Relaxed structures: GaS on HfS2

In the stack, the two sheets are strained by up to about 3% to share a cell.

The stack (Ga14Hf7S28), relaxed in r2SCAN+rVV10:
49
Lattice="9.5291 0 0 -4.7646 8.2525 0 0 0 24.8296" pbc="T T F"
S 4.083 0.784 6.988
S 0.679 1.966 6.988
S 6.809 3.144 6.987
S 3.401 4.324 6.987
S 0.001 5.501 6.987
S -3.402 6.68 6.988
S 2.722 7.859 6.988
Hf -0.001 0 8.437
Hf 6.125 1.179 8.437
Hf 2.723 2.359 8.437
Hf -0.68 3.537 8.44
Hf 5.446 4.715 8.437
Hf 2.041 5.894 8.439
Hf -1.361 7.073 8.438
S 2.039 0.397 9.879
S 8.164 1.57 9.887
S 4.765 2.751 9.892
S 1.36 3.929 9.895
S -2.04 5.111 9.889
S 4.087 6.283 9.879
S 0.681 7.467 9.893
S 5.757 0.955 13.24
S -0.367 2.138 13.248
S 3.032 3.314 13.244
S 6.434 4.492 13.246
S 0.309 5.671 13.239
S 3.71 6.856 13.253
S -2.411 8.023 13.254
Ga 0.308 0.171 14.312
Ga 3.715 1.346 14.309
Ga 7.113 2.529 14.309
Ga 0.993 3.709 14.311
Ga 4.394 4.885 14.31
Ga -1.727 6.062 14.311
Ga 1.668 7.245 14.31
Ga 1.672 7.246 16.75
Ga 0.306 0.171 16.752
Ga 3.713 1.342 16.752
Ga 7.112 2.53 16.751
Ga 0.993 3.709 16.753
Ga 4.395 4.887 16.751
Ga -1.728 6.063 16.751
S 5.757 0.955 17.819
S -0.372 2.135 17.817
S 3.033 3.315 17.818
S 6.437 4.495 17.819
S 0.311 5.672 17.82
S 3.712 6.851 17.819
S -2.414 8.027 17.818
